Relaxed structures: P3121 GaAsO4(01-12) on P3121 GeO2(10-11)

1 cell of GaAsO4(01-12) on 2 of GeO2(10-11), with [2-1-10] along [1-210]; the film is strained by +0.0% and −0.7% in the plane and +1.0% along its normal. The learned potential PET-MAD placed the film on the substrate, for up to three pairs of terminations. DFT then relaxed up to 6 Å on each side of the interface, with the rest of the substrate held and the rest of the film rigid, and the same atoms of each slab alone.

The strained slab of P3121 GaAsO4(01-12) alone (18 As, 18 Ga and 72 O atoms), relaxed in r2SCAN+rVV10:
108
Lattice="4.9275 0 0 0 14.1621 0 0 0 33.6" pbc="T T F"
O 3.362 10.261 6.941
O 4.283 2.681 7.125
O 1.782 12.47 7.597
O 4.229 5.526 7.686
O 1.907 1.286 8.12
As 2.709 11.141 8.116
As 3.552 1.606 8.243
O 4.29 0.103 8.273
O 2.058 7.068 8.307
Ga 4.711 3.933 8.468
Ga 1.117 13.814 8.58
As 3.663 6.737 8.687
O 4.442 8.22 8.67
Ga 1.258 8.519 9.044
O 1.619 10.236 9.164
O 3.772 11.693 9.374
O 3.749 2.717 9.553
O 1.147 4.363 9.643
O 3.787 6.129 10.265
O 1.325 13.334 10.356
O 1.716 8.122 11.034
O 4.227 0.787 11.132
Ga 3.564 11.177 11.085
As 1.029 3.956 11.297
O 4.465 9.568 11.528
O 1.769 2.48 11.605
As 0.307 13.713 11.639
Ga 2.722 6.602 11.656
O 4.395 3.851 11.905
O 1.955 10.844 11.917
Ga 3.538 2.22 12.008
As 1.115 9.418 12.071
O 1.717 5.204 12.2
O 4.232 12.471 12.188
O 1.321 14.104 12.915
O 3.813 6.955 13.059
O 1.348 8.838 13.632
O 3.786 1.701 13.783
O 1.758 3.321 14.51
O 4.176 10.588 14.493
As 3.547 6.522 14.674
Ga 1.099 13.604 14.672
O 4.298 5.048 14.977
As 2.767 2.087 15.074
O 1.922 6.329 15.088
Ga 0.265 9.166 15.071
O 1.923 12.003 15.054
O 4.301 13.282 15.168
Ga 1.096 4.73 15.473
As 3.547 11.809 15.47
O 1.768 0.844 15.638
O 4.181 7.74 15.65
O 3.785 2.477 16.365
O 1.349 9.491 16.51
O 3.812 11.373 17.083
O 1.322 4.237 17.233
O 1.712 13.124 17.944
O 4.222 5.856 17.96
Ga 3.563 1.977 18.123
As 1.083 9.057 18.124
O 1.834 7.584 18.427
O 4.386 0.376 18.505
As 0.303 4.622 18.524
O 4.385 8.865 18.538
Ga 2.728 11.702 18.522
O 1.837 1.655 18.619
As 1.083 0.183 18.92
Ga 3.56 7.266 18.924
O 4.232 3.38 19.089
O 1.717 10.276 19.101
O 1.321 5.013 19.816
O 3.813 12.026 19.961
O 1.348 13.909 20.534
O 3.786 6.773 20.684
O 4.176 1.498 21.394
O 1.758 8.392 21.411
Ga 1.099 4.513 21.574
As 3.547 11.593 21.575
O 1.942 2.872 21.715
O 4.372 10.156 21.791
Ga 0.309 0.157 21.958
O 4.26 4.232 21.98
As 2.783 7.173 21.965
O 1.962 11.4 22.085
As 3.513 2.767 22.298
O 1.795 5.923 22.476
Ga 1.103 9.742 22.471
O 4.147 12.87 22.609
O 3.812 7.566 23.234
O 1.363 0.614 23.36
O 3.641 2.374 23.957
O 1.309 4.029 24.079
O 1.315 9.234 24.185
O 4.124 10.726 24.531
Ga 3.739 12.428 24.626
As 1.221 0.045 24.951
Ga 3.632 7.097 25.016
O 2.001 12.728 25.027
Ga 2.298 2.833 25.14
O 1.878 6.65 25.332
O 4.545 13.887 25.346
As 1.135 5.151 25.381
O 4.421 5.474 25.523
As 0.31 9.766 25.492
O 1.796 1.261 25.944
O 4.289 8.448 25.985
O 1.886 4.075 26.493
O 1.04 10.552 26.689
